Relaxed structures: Cmcm YSi(001) on P63/mcm Nb5N6(10-10)

5 cells of YSi(001) on 2 of Nb5N6(10-10), with [010] along [1-210]; the film is strained by −1.2% and −2.8% in the plane and +1.7% along its normal. The learned potential PET-MAD placed the film on the substrate, for up to three pairs of terminations. DFT then relaxed up to 6 Å on each side of the interface, with the rest of the substrate held and the rest of the film rigid, and the same atoms of each slab alone.

The interface (72 N, 60 Nb, 30 Si and 30 Y atoms), relaxed in r2SCAN+rVV10:
192
Lattice="-10.3995 0 0 -5.1997 -10.3869 0 0 0 38.4" pbc="T T F"
N -14.839 -9.097 7.262
N -9.639 -9.097 7.262
Nb -11.094 -7.788 7.281
Nb -5.894 -7.788 7.281
N -9.639 -6.483 7.262
N -4.439 -6.483 7.262
N -11.156 -3.904 7.266
N -5.956 -3.904 7.266
Nb -9.706 -2.594 7.285
Nb -4.506 -2.594 7.285
N -5.959 -1.287 7.266
N -0.76 -1.287 7.266
Nb -10.402 -10.38 8.511
Nb -5.202 -10.38 8.511
Nb -10.398 -5.194 8.511
Nb -5.198 -5.194 8.511
Nb -13.833 -7.789 8.629
Nb -8.634 -7.789 8.629
Nb -6.965 -2.594 8.63
Nb -1.765 -2.594 8.63
N -12.096 -9.103 8.657
N -6.896 -9.103 8.657
N -12.096 -6.476 8.657
N -6.896 -6.476 8.657
N -8.704 -3.909 8.661
N -3.504 -3.909 8.661
N -8.704 -1.282 8.66
N -3.504 -1.282 8.66
N -14.672 -9.103 10.12
N -9.472 -9.103 10.12
N -9.475 -6.476 10.12
N -4.276 -6.476 10.12
N -11.326 -3.909 10.119
N -6.126 -3.909 10.119
N -6.125 -1.284 10.121
N -0.925 -1.284 10.121
Nb -11.215 -7.79 10.203
Nb -6.015 -7.79 10.203
Nb -12.995 -5.196 10.204
Nb -7.796 -5.196 10.204
Nb -9.583 -2.596 10.203
Nb -4.383 -2.596 10.203
Nb -7.799 0 10.207
Nb -2.6 0 10.207
N -12.151 -9.119 11.656
N -6.952 -9.119 11.656
Nb -13.886 -7.789 11.674
Nb -8.687 -7.789 11.674
N -12.147 -6.46 11.657
N -6.948 -6.46 11.657
N -8.646 -3.924 11.655
N -3.446 -3.924 11.655
Nb -6.912 -2.596 11.675
Nb -1.712 -2.596 11.675
N -8.652 -1.266 11.657
N -3.453 -1.266 11.657
Nb -11.243 -7.79 13.121
Nb -6.043 -7.79 13.121
Nb -9.556 -2.597 13.121
Nb -4.356 -2.597 13.121
N -14.714 -9.12 13.193
N -9.515 -9.12 13.193
N -9.515 -6.46 13.193
N -4.315 -6.46 13.193
Nb -7.8 -5.193 13.162
Nb -2.6 -5.193 13.162
N -11.284 -3.927 13.193
N -6.085 -3.927 13.193
N -6.084 -1.266 13.193
N -0.885 -1.266 13.193
Nb -7.8 0 13.162
Nb -2.6 0 13.162
N -12.11 -9.129 14.622
N -6.907 -9.128 14.637
N -12.111 -6.453 14.62
N -6.908 -6.458 14.643
N -8.688 -3.936 14.626
N -3.492 -3.941 14.628
N -8.694 -1.26 14.63
N -3.492 -1.263 14.629
Nb -13.847 -7.793 14.705
Nb -8.633 -7.79 14.705
Nb -10.398 -5.192 14.692
Nb -5.204 -5.202 14.704
Nb -6.961 -2.6 14.696
Nb -1.766 -2.601 14.697
Nb -10.398 0 14.715
Nb -5.196 -0.005 14.694
Nb -11.297 -7.787 16.119
Nb -9.509 -2.608 16.139
Nb -4.303 -2.61 16.148
N -14.793 -9.127 16.173
N -9.546 -9.109 16.158
Nb -6.106 -7.795 16.181
N -9.559 -6.459 16.162
N -4.39 -6.467 16.184
N -11.244 -3.936 16.155
N -6.046 -3.941 16.162
N -6.028 -1.278 16.155
N -0.846 -1.269 16.161
N -12.115 -9.103 17.622
N -12.123 -6.475 17.609
Nb -6.973 -2.621 17.623
Nb -1.796 -2.629 17.633
N -8.73 -1.313 17.634
Nb -10.373 -10.373 17.692
N -6.931 -9.117 17.742
Nb -13.839 -7.779 17.655
Nb -8.604 -7.799 17.661
Nb -10.422 -5.201 17.714
Nb -5.207 -5.165 17.744
N -8.715 -3.913 17.708
N -3.5 -3.945 17.711
N -3.527 -1.308 17.695
N -6.882 -6.494 17.785
Nb -0.062 -0.015 17.765
Nb -7.831 -0.022 18.907
Nb -11.165 -7.771 19.047
Nb -12.921 -5.289 19.136
Nb -7.841 -5.228 19.123
Nb -9.642 -2.612 19.137
N -0.94 -1.285 19.126
N -6.11 -1.202 19.098
Nb -7.871 -10.324 19.158
N -14.645 -9.16 19.209
N -9.535 -9.145 19.223
N -9.512 -6.438 19.158
N -4.325 -6.406 19.178
N -11.314 -4.004 19.209
N -6.094 -3.941 19.209
Nb -4.422 -2.609 19.15
Nb -5.91 -7.894 19.259
Y -1.829 -2.634 20.819
Y -7.066 -2.396 20.806
Y -9.045 -7.658 21.12
Si -12.306 -7.308 21.27
Y -4.534 -5.37 21.292
Y -14.565 -9.756 21.446
Si -6.989 -9.717 21.487
Si -7.352 -5.285 21.65
Si -4.369 -1.583 22.057
Si -9.527 -3.298 22.152
Y -11.567 -9.737 23.172
Si -8.643 -9.682 23.347
Si -13.791 -7.55 23.268
Y -11.61 -5.367 23.29
Y -6.398 -7.572 23.394
Si -3.367 -3.417 23.364
Si -8.54 -1.392 23.398
Si -8.727 -5.572 23.507
Y -6.39 -3.454 23.636
Y -1.174 -1.338 23.578
Y -14.531 -9.648 25.321
Si -12.279 -7.576 25.272
Y -9.385 -7.631 25.333
Y -4.155 -5.513 25.325
Si -7.089 -9.641 25.391
Si -7.118 -5.542 25.418
Y -9.386 -3.42 25.409
Si -1.932 -3.435 25.401
Si -7.117 -1.324 25.395
Y -4.171 -1.348 25.358
Y -11.633 -9.668 27.321
Si -8.671 -9.664 27.308
Si -13.871 -7.587 27.308
Y -6.433 -7.59 27.321
Y -11.633 -5.513 27.321
Si -8.671 -5.509 27.308
Y -6.433 -3.435 27.321
Si -3.471 -3.432 27.308
Si -8.671 -1.354 27.308
Y -1.233 -1.358 27.321
Y -14.589 -9.667 29.269
Si -7.135 -9.665 29.275
Si -12.335 -7.588 29.275
Y -9.39 -7.59 29.269
Si -7.135 -5.51 29.275
Y -4.19 -5.512 29.269
Y -9.39 -3.435 29.269
Si -1.935 -3.433 29.275
Si -7.135 -1.355 29.275
Y -4.19 -1.357 29.269
Y -11.699 -9.667 31.215
Si -8.548 -9.666 31.206
Si -13.748 -7.589 31.206
Y -6.499 -7.589 31.215
Y -11.699 -5.512 31.215
Si -8.548 -5.511 31.206
Y -6.499 -3.435 31.215
Si -3.348 -3.434 31.206
Si -8.548 -1.356 31.206
Y -1.299 -1.357 31.215

The strained slab of Cmcm YSi(001) alone (30 Si and 30 Y atoms), relaxed in r2SCAN+rVV10:
60
Lattice="-10.3995 0 0 -5.1997 -10.3869 0 0 0 23.04" pbc="T T F"
Y -14.555 -9.826 6.614
Si -7.282 -9.821 6.616
Si -12.482 -7.744 6.616
Y -9.355 -7.749 6.614
Si -7.282 -5.667 6.616
Y -4.156 -5.671 6.614
Y -9.355 -3.594 6.614
Si -2.083 -3.589 6.616
Si -7.282 -1.512 6.616
Y -4.156 -1.517 6.614
Y -11.65 -9.826 8.564
Si -8.678 -9.828 8.558
Si -13.877 -7.751 8.558
Y -6.451 -7.749 8.564
Y -11.65 -5.672 8.564
Si -8.678 -5.673 8.558
Y -6.451 -3.594 8.564
Si -3.478 -3.596 8.558
Si -8.678 -1.519 8.558
Y -1.251 -1.517 8.564
Y -14.594 -9.825 10.534
Y -9.394 -7.747 10.534
Y -4.195 -5.67 10.534
Y -9.394 -3.593 10.534
Y -4.195 -1.515 10.534
Si -7.125 -9.826 10.554
Si -12.324 -7.748 10.554
Si -7.125 -5.671 10.554
Si -1.925 -3.594 10.554
Si -7.125 -1.516 10.553
Y -11.666 -9.828 12.491
Si -8.704 -9.825 12.478
Y -6.466 -7.751 12.491
Si -13.904 -7.747 12.478
Y -11.666 -5.673 12.491
Si -8.704 -5.67 12.478
Y -6.466 -3.596 12.491
Si -3.505 -3.592 12.478
Si -8.704 -1.515 12.478
Y -1.266 -1.519 12.491
Y -14.623 -9.828 14.439
Si -7.168 -9.826 14.445
Y -9.423 -7.75 14.439
Si -12.368 -7.748 14.445
Si -7.168 -5.671 14.445
Y -4.223 -5.673 14.439
Y -9.423 -3.595 14.439
Si -1.968 -3.593 14.445
Si -7.168 -1.516 14.445
Y -4.223 -1.518 14.439
Y -11.732 -9.827 16.385
Si -8.581 -9.827 16.376
Y -6.532 -7.75 16.385
Si -13.781 -7.749 16.376
Y -11.732 -5.673 16.385
Si -8.581 -5.672 16.376
Y -6.532 -3.595 16.385
Si -3.381 -3.595 16.376
Si -8.581 -1.517 16.376
Y -1.332 -1.518 16.385

The interface (72 N, 60 Nb, 30 Si and 30 Y atoms), relaxed in r2SCAN+rVV10:
192
Lattice="-10.3995 0 0 -5.1997 -10.3869 0 0 0 38.4" pbc="T T F"
N -11.097 -3.956 6.845
N -5.897 -3.956 6.845
N -5.897 -1.234 6.841
N -0.697 -1.234 6.841
Nb -9.706 -2.596 6.892
Nb -4.507 -2.596 6.892
Nb -6.958 -2.597 8.218
Nb -1.758 -2.597 8.218
N -12.114 -9.152 8.298
N -6.915 -9.152 8.298
Nb -13.627 -7.778 8.331
Nb -8.427 -7.778 8.331
N -12.111 -6.425 8.294
N -6.912 -6.425 8.294
Nb -10.565 -5.133 8.326
Nb -5.366 -5.133 8.326
N -8.701 -3.93 8.269
N -3.501 -3.93 8.269
N -8.701 -1.262 8.264
N -3.502 -1.262 8.264
Nb -5.374 -0.065 8.332
Nb -0.174 -0.065 8.332
N -14.689 -9.066 9.681
N -9.489 -9.066 9.681
N -9.494 -6.507 9.695
N -4.294 -6.507 9.695
N -11.298 -3.928 9.721
N -6.099 -3.928 9.721
N -6.1 -1.27 9.724
N -0.9 -1.27 9.724
Nb -13.066 -10.355 9.776
Nb -7.866 -10.355 9.776
Nb -11.204 -7.787 9.778
Nb -6.004 -7.787 9.778
Nb -7.862 -5.226 9.775
Nb -2.662 -5.226 9.775
Nb -9.528 -2.595 9.812
Nb -4.329 -2.595 9.812
N -12.168 -9.126 11.267
N -6.969 -9.126 11.267
Nb -13.892 -7.788 11.29
Nb -8.693 -7.788 11.29
N -12.164 -6.453 11.267
N -6.964 -6.453 11.267
N -8.634 -3.91 11.284
N -3.435 -3.91 11.284
Nb -6.897 -2.596 11.291
Nb -1.698 -2.596 11.291
N -8.641 -1.279 11.286
N -3.441 -1.279 11.286
Nb -11.243 -7.79 12.731
Nb -6.043 -7.79 12.731
Nb -9.556 -2.597 12.731
Nb -4.356 -2.597 12.731
N -14.714 -9.12 12.802
N -9.515 -9.12 12.802
N -9.515 -6.46 12.802
N -4.315 -6.46 12.802
Nb -7.8 -5.193 12.771
Nb -2.6 -5.193 12.771
N -11.284 -3.927 12.802
N -6.085 -3.927 12.802
N -6.084 -1.266 12.802
N -0.885 -1.266 12.802
Nb -7.8 0 12.771
Nb -2.6 0 12.771
N -12.115 -9.12 14.241
N -6.915 -9.12 14.241
N -12.115 -6.46 14.241
N -6.915 -6.46 14.241
N -8.684 -3.927 14.241
N -3.485 -3.927 14.241
N -8.684 -1.266 14.241
N -3.485 -1.266 14.241
Nb -13.843 -7.79 14.312
Nb -8.643 -7.79 14.312
Nb -10.4 -5.193 14.272
Nb -5.2 -5.193 14.272
Nb -6.956 -2.597 14.312
Nb -1.756 -2.597 14.312
Nb -5.2 0 14.272
Nb 0 0 14.272
N -14.755 -9.126 15.749
N -9.578 -9.13 15.761
Nb -11.297 -7.79 15.754
Nb -6.092 -7.792 15.752
N -9.578 -6.452 15.761
N -4.356 -6.455 15.751
N -11.221 -3.928 15.776
N -6.029 -3.927 15.784
Nb -9.49 -2.592 15.769
Nb -4.29 -2.598 15.77
N -6.023 -1.263 15.774
N -0.828 -1.264 15.782
Nb -13.857 -7.79 17.21
Nb -8.623 -7.79 17.21
Nb -5.26 -10.336 17.285
N -12.105 -9.102 17.267
N -6.903 -9.121 17.308
N -12.105 -6.475 17.264
N -6.902 -6.461 17.304
Nb -5.27 -5.248 17.283
Nb -10.348 -5.134 17.333
N -8.669 -3.906 17.254
N -3.517 -3.901 17.335
Nb -6.997 -2.631 17.281
Nb -1.798 -2.562 17.281
N -8.715 -1.289 17.33
N -3.468 -1.285 17.252
Nb -5.153 -0.06 17.334
Nb -12.903 -10.338 18.669
N -9.49 -9.11 18.722
N -9.484 -6.467 18.72
Nb -12.903 -5.241 18.665
N -14.73 -9.16 18.777
Nb -11.207 -7.787 18.788
Nb -6.029 -7.79 18.817
N -4.33 -6.418 18.771
N -6.063 -4.032 18.767
N -11.373 -3.906 18.842
Nb -9.682 -2.665 18.751
Nb -4.482 -2.523 18.752
N -6.174 -1.286 18.844
N -0.864 -1.158 18.769
Nb -7.912 -5.022 18.946
Nb -2.707 -0.154 18.932
N -6.982 -9.1 20.126
Nb -13.791 -7.788 20.143
N -6.979 -6.471 20.125
Nb -8.562 -7.781 20.217
N -12.183 -9.232 20.27
N -12.182 -6.345 20.268
Y -5.53 -4.997 20.887
Si -3.264 -1.743 20.942
Y -0.33 -0.19 20.883
Si -8.467 -3.432 20.951
Y -11.453 -4.134 21.189
Y -6.247 -1.053 21.195
Y -11.333 -7.785 21.919
Si -9.016 -9.899 21.954
Si -9.014 -5.666 21.955
Si -4.502 -7.787 22.214
Si -10.651 -9.91 23.814
Y -8.35 -7.787 23.808
Si -10.649 -5.66 23.814
Y -8.358 -3.581 23.802
Si -5.344 -3.642 23.822
Y -3.157 -1.6 23.797
Si -10.546 -1.544 23.825
Y -13.705 -9.804 23.907
Y -3.31 -5.768 23.907
Si -5.511 -7.785 24.215
Si -9.108 -9.879 25.812
Y -11.336 -7.784 25.787
Si -9.111 -5.689 25.813
Y -11.354 -3.614 25.79
Si -3.914 -3.628 25.795
Y -6.153 -1.565 25.79
Si -9.115 -1.55 25.795
Y -6.19 -9.936 25.886
Si -14.258 -7.785 25.914
Y -6.19 -5.634 25.886
Y -13.634 -9.866 27.796
Si -10.672 -9.862 27.783
Y -8.434 -7.788 27.796
Si -5.473 -7.785 27.783
Si -10.672 -5.707 27.783
Y -3.234 -5.711 27.796
Y -8.434 -3.633 27.796
Si -5.473 -3.63 27.783
Si -10.672 -1.552 27.783
Y -3.234 -1.556 27.796
Si -9.136 -9.863 29.75
Y -6.191 -9.865 29.744
Y -11.391 -7.788 29.744
Si -3.936 -7.786 29.75
Si -9.136 -5.708 29.75
Y -6.191 -5.71 29.744
Y -11.391 -3.633 29.744
Si -3.936 -3.631 29.75
Si -9.136 -1.553 29.75
Y -6.191 -1.556 29.744
Y -13.7 -9.865 31.69
Si -10.549 -9.864 31.681
Y -8.5 -7.787 31.69
Si -5.349 -7.787 31.681
Si -10.549 -5.709 31.681
Y -3.3 -5.71 31.69
Y -8.5 -3.633 31.69
Si -5.349 -3.632 31.681
Si -10.549 -1.554 31.681
Y -3.3 -1.555 31.69

The slab of P63/mcm Nb5N6(10-10) alone (72 N and 60 Nb atoms), relaxed in r2SCAN+rVV10:
132
Lattice="-10.3995 0 0 -5.1997 -10.3869 0 0 0 26.88" pbc="T T F"
N -11.097 -3.956 6.765
N -5.897 -3.956 6.765
Nb -9.706 -2.596 6.812
Nb -4.507 -2.596 6.812
N -5.897 -1.234 6.761
N -0.697 -1.234 6.761
Nb -6.958 -2.597 8.138
Nb -1.758 -2.597 8.138
N -12.114 -9.152 8.218
N -6.915 -9.152 8.218
N -12.111 -6.425 8.213
N -6.912 -6.425 8.213
Nb -10.565 -5.133 8.246
Nb -5.366 -5.133 8.246
N -8.701 -3.93 8.189
N -3.501 -3.93 8.189
N -8.701 -1.262 8.184
N -3.502 -1.262 8.184
Nb -13.627 -7.778 8.251
Nb -8.427 -7.778 8.251
Nb -5.374 -0.065 8.252
Nb -0.174 -0.065 8.252
N -14.689 -9.066 9.6
N -9.489 -9.066 9.6
N -9.494 -6.507 9.615
N -4.294 -6.507 9.615
N -11.298 -3.928 9.641
N -6.099 -3.928 9.641
N -6.1 -1.27 9.644
N -0.9 -1.27 9.644
Nb -13.066 -10.355 9.696
Nb -7.866 -10.355 9.696
Nb -11.204 -7.787 9.698
Nb -6.004 -7.787 9.698
Nb -7.862 -5.226 9.695
Nb -2.662 -5.226 9.695
Nb -9.528 -2.595 9.732
Nb -4.329 -2.595 9.732
N -12.168 -9.126 11.187
N -6.969 -9.126 11.187
Nb -13.892 -7.788 11.21
Nb -8.693 -7.788 11.21
N -12.164 -6.453 11.187
N -6.964 -6.453 11.187
N -8.634 -3.91 11.204
N -3.435 -3.91 11.204
Nb -6.897 -2.596 11.21
Nb -1.698 -2.596 11.21
N -8.641 -1.279 11.206
N -3.441 -1.279 11.206
N -14.714 -9.12 12.722
N -9.515 -9.12 12.722
Nb -11.243 -7.79 12.65
Nb -6.043 -7.79 12.65
N -9.515 -6.46 12.722
N -4.315 -6.46 12.722
Nb -7.8 -5.193 12.691
Nb -2.6 -5.193 12.691
N -11.284 -3.927 12.722
N -6.085 -3.927 12.722
Nb -9.556 -2.597 12.65
Nb -4.356 -2.597 12.65
N -6.084 -1.266 12.722
N -0.885 -1.266 12.722
Nb -7.8 0 12.691
Nb -2.6 0 12.691
N -12.115 -9.12 14.16
N -6.915 -9.12 14.16
Nb -13.843 -7.79 14.232
Nb -8.643 -7.79 14.232
N -12.115 -6.46 14.16
N -6.915 -6.46 14.16
Nb -10.4 -5.193 14.192
Nb -5.2 -5.193 14.192
N -8.684 -3.927 14.16
N -3.485 -3.927 14.16
Nb -6.956 -2.597 14.232
Nb -1.756 -2.597 14.232
N -8.684 -1.266 14.16
N -3.485 -1.266 14.16
Nb -5.2 0 14.192
Nb 0 0 14.192
N -14.767 -9.116 15.687
N -9.562 -9.117 15.684
Nb -11.313 -7.789 15.695
Nb -6.086 -7.791 15.684
N -9.563 -6.461 15.687
N -4.372 -6.463 15.686
N -11.226 -3.931 15.694
N -6.03 -3.945 15.685
Nb -9.497 -2.588 15.675
Nb -4.297 -2.604 15.678
N -6.027 -1.265 15.695
N -0.831 -1.25 15.685
Nb -8.659 -7.791 17.143
Nb -6.989 -2.568 17.148
Nb -1.788 -2.622 17.146
N -8.643 -1.281 17.145
Nb -10.361 -10.378 17.221
N -6.895 -9.095 17.226
Nb -13.845 -7.791 17.16
N -6.891 -6.487 17.224
Nb -10.35 -5.197 17.225
N -3.447 -3.908 17.157
N -12.093 -9.132 17.27
N -12.089 -6.451 17.27
Nb -5.12 -5.143 17.268
N -8.722 -3.869 17.305
N -3.524 -1.319 17.306
Nb -10.31 -0.045 17.266
Nb -7.634 -10.302 18.61
Nb -7.635 -5.282 18.609
N -11.289 -3.965 18.632
Nb -4.54 -2.778 18.615
Nb -9.731 -2.416 18.611
N -6.088 -1.222 18.625
N -14.694 -9.123 18.682
N -9.512 -9.149 18.676
N -4.295 -6.457 18.67
N -9.51 -6.433 18.68
N -6.17 -3.913 18.692
N -0.97 -1.28 18.676
Nb -11.239 -7.79 18.794
Nb -6.032 -7.791 18.784
Nb -12.877 -5.153 18.771
Nb -7.694 -0.039 18.774
Nb -8.55 -7.787 20.046
N -7.113 -9.151 20.1
N -12.302 -9.142 20.131
Nb -13.753 -7.791 20.058
N -12.307 -6.432 20.134
N -7.106 -6.433 20.102

The interface (72 N, 60 Nb, 30 Si and 30 Y atoms), relaxed in r2SCAN+rVV10:
192
Lattice="-10.3995 0 0 -5.1997 -10.3869 0 0 0 38.4" pbc="T T F"
N -12.047 -9.179 7.43
N -6.847 -9.179 7.43
N -12.045 -6.401 7.425
N -6.845 -6.401 7.425
N -8.75 -3.982 7.434
N -3.55 -3.982 7.434
N -8.754 -1.207 7.429
N -3.554 -1.207 7.429
Nb -13.56 -7.785 7.522
Nb -8.361 -7.785 7.522
Nb -7.24 -2.595 7.525
Nb -2.04 -2.595 7.525
Nb -10.395 -5.197 7.646
Nb -5.196 -5.197 7.646
Nb -10.399 -10.385 7.653
Nb -5.199 -10.385 7.653
N -14.704 -9.113 8.886
N -9.504 -9.113 8.886
N -9.51 -6.464 8.893
N -4.31 -6.464 8.893
Nb -12.994 -5.2 8.922
Nb -7.795 -5.2 8.922
N -11.292 -3.921 8.883
N -6.092 -3.921 8.883
N -6.09 -1.273 8.891
N -0.89 -1.273 8.891
Nb -7.795 0.001 8.925
Nb -2.595 0.001 8.925
Nb -11.225 -7.787 8.961
Nb -6.025 -7.787 8.961
Nb -9.576 -2.596 8.963
Nb -4.377 -2.596 8.963
N -12.165 -9.114 10.461
N -6.965 -9.114 10.461
Nb -13.891 -7.789 10.472
Nb -8.692 -7.789 10.472
N -12.161 -6.464 10.461
N -6.961 -6.464 10.461
N -8.631 -3.92 10.462
N -3.431 -3.92 10.462
Nb -6.906 -2.597 10.476
Nb -1.707 -2.597 10.476
N -8.637 -1.272 10.462
N -3.437 -1.272 10.462
Nb -11.237 -7.791 11.911
Nb -6.037 -7.791 11.911
Nb -7.802 -5.196 11.946
Nb -2.603 -5.196 11.946
Nb -9.562 -2.596 11.912
Nb -4.362 -2.596 11.912
Nb -7.8 -0.003 11.945
Nb -2.601 -0.003 11.945
N -14.708 -9.115 11.979
N -9.508 -9.115 11.979
N -9.512 -6.465 11.977
N -4.312 -6.465 11.977
N -11.29 -3.923 11.983
N -6.091 -3.923 11.983
N -6.088 -1.27 11.979
N -0.889 -1.27 11.979
N -12.115 -9.12 13.412
N -6.915 -9.12 13.412
N -12.115 -6.46 13.412
N -6.915 -6.46 13.412
Nb -10.4 -5.193 13.443
Nb -5.2 -5.193 13.443
N -8.684 -3.927 13.412
N -3.485 -3.927 13.412
N -8.684 -1.266 13.412
N -3.485 -1.266 13.412
Nb -5.2 0 13.443
Nb 0 0 13.443
Nb -13.843 -7.79 13.483
Nb -8.643 -7.79 13.483
Nb -6.956 -2.597 13.483
Nb -1.756 -2.597 13.483
N -14.779 -9.141 14.938
N -9.548 -9.12 14.945
Nb -11.285 -7.784 14.934
Nb -6.107 -7.803 14.937
N -4.385 -6.463 14.93
N -9.558 -6.447 14.947
N -6.034 -3.916 14.926
Nb -9.505 -2.601 14.943
Nb -4.296 -2.586 14.95
N -6.019 -1.248 14.948
N -11.235 -3.93 14.959
N -0.849 -1.275 14.955
N -12.076 -9.098 16.444
Nb -13.82 -7.798 16.364
Nb -8.636 -7.783 16.404
N -12.097 -6.463 16.44
N -3.516 -3.89 16.446
Nb -6.973 -2.579 16.37
Nb -1.765 -2.601 16.437
Nb -10.361 -10.374 16.465
N -6.923 -9.132 16.475
N -6.909 -6.471 16.465
Nb -10.387 -5.164 16.48
Nb -5.245 -5.186 16.456
N -8.704 -3.916 16.498
N -8.724 -1.295 16.454
N -3.492 -1.273 16.536
Nb -0.045 -0.029 16.461
N -4.285 -6.473 17.848
Nb -2.637 -5.153 17.833
N -14.705 -9.146 17.909
Nb -5.959 -7.79 17.939
N -6.102 -3.888 17.907
N -6.067 -1.197 17.939
Nb -13.018 -10.378 17.955
N -9.537 -9.138 17.988
Nb -11.228 -7.774 17.969
N -9.505 -6.412 17.992
N -11.262 -3.971 18.022
Nb -9.596 -2.6 18.004
Nb -4.416 -2.622 18.036
N -0.9 -1.284 18.03
Nb -7.779 -10.346 18.062
Nb -7.692 -5.219 18.076
N -12.145 -9.129 19.269
Nb -13.758 -7.8 19.337
Nb -8.489 -7.82 19.309
N -6.841 -6.43 19.339
Nb -7.054 -2.542 19.268
N -8.648 -1.232 19.295
N -6.813 -9.112 19.442
N -12.213 -6.368 19.412
Nb -1.95 -2.735 19.392
N -3.588 -4.155 19.525
N -8.631 -3.959 19.584
N -3.551 -1.213 19.61
Y -10.368 -5.277 20.176
Y -10.486 -0.31 20.204
Y -10.482 -10.143 20.296
Si -2.897 -5.456 20.621
Y -5.831 -7.341 21.163
Y -5.046 -3.44 21.219
Si -7.969 -3.817 21.28
Si -2.844 -1.207 21.3
Si -13.577 -9.323 21.449
Si -9.008 -7.544 21.609
Y -7.712 -1.238 22.981
Y -12.972 -7.254 23.107
Y -2.373 -3.443 23.082
Si -9.825 -3.317 23.063
Si -4.711 -1.278 23.148
Si -4.803 -9.464 23.19
Y -7.795 -9.515 23.254
Si -4.836 -5.374 23.337
Y -7.785 -5.513 23.404
Si -10.094 -7.456 23.553
Si -13.637 -9.525 25.118
Si -8.419 -3.293 25.13
Si -3.176 -1.277 25.114
Y -10.65 -1.244 25.108
Y -10.722 -9.633 25.197
Y -5.495 -7.476 25.216
Si -3.241 -5.374 25.184
Y -10.707 -5.312 25.24
Y -5.475 -3.29 25.173
Si -8.454 -7.509 25.293
Si -4.799 -9.55 27.137
Si -9.999 -7.473 27.137
Si -4.799 -5.395 27.137
Si -9.999 -3.318 27.137
Si -4.799 -1.24 27.137
Y -7.761 -9.554 27.15
Y -12.961 -7.476 27.15
Y -7.761 -5.399 27.15
Y -2.561 -3.321 27.15
Y -7.761 -1.244 27.15
Si -13.663 -9.551 29.104
Y -10.718 -9.553 29.098
Si -8.463 -7.474 29.104
Y -5.518 -7.476 29.098
Y -10.718 -5.398 29.098
Si -3.263 -5.396 29.104
Si -8.463 -3.319 29.104
Y -5.518 -3.321 29.098
Y -10.718 -1.244 29.098
Si -3.263 -1.242 29.104
Si -15.075 -9.552 31.035
Y -7.827 -9.553 31.044
Y -13.027 -7.476 31.044
Si -9.876 -7.475 31.035
Y -7.827 -5.398 31.044
Si -4.676 -5.397 31.035
Si -9.876 -3.32 31.035
Y -2.627 -3.321 31.044
Y -7.827 -1.243 31.044
Si -4.676 -1.243 31.035
